Relaxed structures: Fm-3m NbN(100) on P213 PdGa(100)

5 cells of NbN(100) on 2 of PdGa(100), with [031] along [011]; the film is strained by −0.7% and −0.7% in the plane and +0.5% along its normal. The learned potential PET-MAD placed the film on the substrate, for up to three pairs of terminations. DFT then relaxed up to 6 Å on each side of the interface, with the rest of the substrate held and the rest of the film rigid, and the same atoms of each slab alone.

The interface (20 Ga, 30 N, 30 Nb and 20 Pd atoms), relaxed in r2SCAN+rVV10:
100
Lattice="4.8894 4.8894 0 -4.8894 4.8894 0 0 0 38.4" pbc="T T F"
Ga 1.675 1.848 7.153
Pd -4.107 4.258 7.206
Pd 0.782 4.258 7.206
Ga 1.675 6.737 7.153
Ga -1.65 4.172 7.843
Ga 3.239 4.172 7.843
Pd -0.738 1.752 8.053
Pd -0.738 6.641 8.053
Ga 0.75 3.23 9.536
Pd -3.159 5.651 9.546
Pd 1.731 5.651 9.546
Ga 0.75 8.119 9.536
Ga -0.777 0.781 10.417
Ga -0.777 5.671 10.417
Pd -1.739 3.185 10.485
Pd 3.151 3.185 10.485
Pd -4.193 4.193 11.892
Pd 0.696 4.193 11.892
Ga 1.677 1.677 11.964
Ga 1.677 6.566 11.964
Ga -1.704 4.16 12.824
Ga 3.187 4.155 12.813
Pd -0.718 1.765 12.903
Pd -0.7 6.65 12.893
Pd -3.143 5.609 14.345
Pd 1.748 5.598 14.344
Ga 0.772 3.206 14.366
Ga 0.784 8.087 14.408
Ga -0.73 0.759 15.23
Ga -0.738 5.639 15.239
Pd -1.731 3.148 15.307
Pd -1.743 8.013 15.26
Pd 0.737 4.213 16.772
Pd -4.15 4.254 16.78
Ga -3.138 6.622 17.013
Ga 1.729 6.637 16.994
Ga 3.185 4.262 17.467
Ga -1.647 4.175 17.599
Pd -0.661 6.716 17.64
Pd -0.674 1.738 17.705
Nb 1.315 3.426 19.42
Nb -2.667 5.489 19.67
Nb 4.171 4.506 19.973
Nb -1.676 2.621 20.135
N 2.196 5.351 20.083
Nb 0.395 6.383 20.115
N 0.387 1.673 20.234
N -0.559 4.449 20.169
N 1.243 8.445 20.161
N -1.748 7.453 20.256
N -2.61 5.47 21.979
Nb 2.262 5.491 22.225
N -1.659 2.519 22.313
N 1.309 3.569 22.337
Nb -0.699 4.473 22.332
N 4.198 4.533 22.254
N 0.315 6.46 22.299
Nb -1.645 7.388 22.336
Nb 0.385 1.622 22.355
Nb 1.259 8.488 22.355
Nb -2.58 5.493 24.238
Nb 4.318 4.331 24.531
N 2.283 5.481 24.53
N 0.362 1.386 24.596
Nb -1.436 2.603 24.57
Nb 1.116 3.465 24.558
N -3.388 3.553 24.581
N -0.648 4.691 24.559
Nb 0.279 6.662 24.566
N -1.794 7.45 24.579
Nb 0.326 1.576 26.722
N -1.63 2.554 26.722
N 1.304 3.532 26.722
Nb -0.652 4.51 26.722
N 4.238 4.51 26.722
N -2.607 5.487 26.722
Nb 2.282 5.487 26.722
N 0.326 6.465 26.722
Nb -1.63 7.443 26.722
Nb 1.304 8.421 26.722
N 0.33 1.58 28.889
N -0.648 4.514 28.889
N 2.285 5.492 28.889
N -1.626 7.447 28.889
N 1.307 8.425 28.889
Nb -1.625 2.557 29.088
Nb 1.308 3.535 29.088
Nb 4.242 4.513 29.088
Nb -2.603 5.491 29.088
Nb 0.331 6.469 29.088
Nb 0.326 1.58 31.012
Nb -0.652 4.513 31.012
Nb 2.282 5.491 31.012
Nb -1.63 7.447 31.012
Nb 1.304 8.425 31.012
N -1.63 2.559 31.294
N 1.304 3.537 31.294
N 4.238 4.515 31.294
N -2.607 5.493 31.294
N 0.326 6.471 31.294

The strained slab of Fm-3m NbN(100) alone (30 N and 30 Nb atoms), relaxed in r2SCAN+rVV10:
60
Lattice="4.8894 4.8894 0 -4.8894 4.8894 0 0 0 25.6" pbc="T T F"
N 0.494 1.311 7.11
N -0.524 4.208 7.119
N 2.369 5.225 7.111
N -1.5 7.222 7.102
N 1.436 8.16 7.197
Nb 1.436 3.268 7.412
Nb -1.493 2.228 7.459
Nb -2.42 5.237 7.458
Nb 0.393 6.202 7.458
Nb -0.53 9.194 7.458
Nb 0.326 1.274 9.407
Nb -0.566 4.375 9.411
Nb 2.544 5.27 9.403
Nb -1.46 7.047 9.4
Nb 1.428 8.15 9.447
N 1.435 3.27 9.464
N -1.502 2.425 9.577
N -2.615 5.219 9.575
N 0.587 6.197 9.576
N -0.524 9.002 9.575
N 0.605 1.321 11.635
N -0.519 4.092 11.637
N 2.261 5.239 11.631
N -1.491 7.326 11.629
N 1.429 8.157 11.737
Nb -1.451 2.108 11.794
Nb 1.458 3.279 11.788
Nb 4.312 4.434 11.79
Nb -2.302 5.27 11.795
Nb 0.262 6.144 11.789
Nb 0.444 1.308 13.912
N -1.512 2.286 13.912
N 1.422 3.264 13.912
Nb -0.534 4.241 13.912
N -2.49 5.219 13.912
Nb 2.4 5.219 13.912
N 0.444 6.197 13.912
Nb -1.512 7.175 13.912
Nb 1.422 8.153 13.912
N -0.534 9.131 13.912
N 0.447 1.312 16.079
N -0.53 4.246 16.079
N 2.403 5.223 16.079
N -1.508 7.179 16.079
N 1.425 8.157 16.079
Nb -1.507 2.289 16.278
Nb 1.426 3.267 16.278
Nb -2.485 5.223 16.278
Nb 0.449 6.201 16.278
Nb -0.529 9.134 16.278
Nb 0.444 1.311 18.202
Nb -0.534 4.245 18.202
Nb 2.4 5.223 18.202
Nb -1.512 7.179 18.202
Nb 1.422 8.157 18.202
N -1.512 2.291 18.484
N 1.422 3.269 18.484
N -2.489 5.224 18.484
N 0.444 6.202 18.484
N -0.534 9.136 18.484
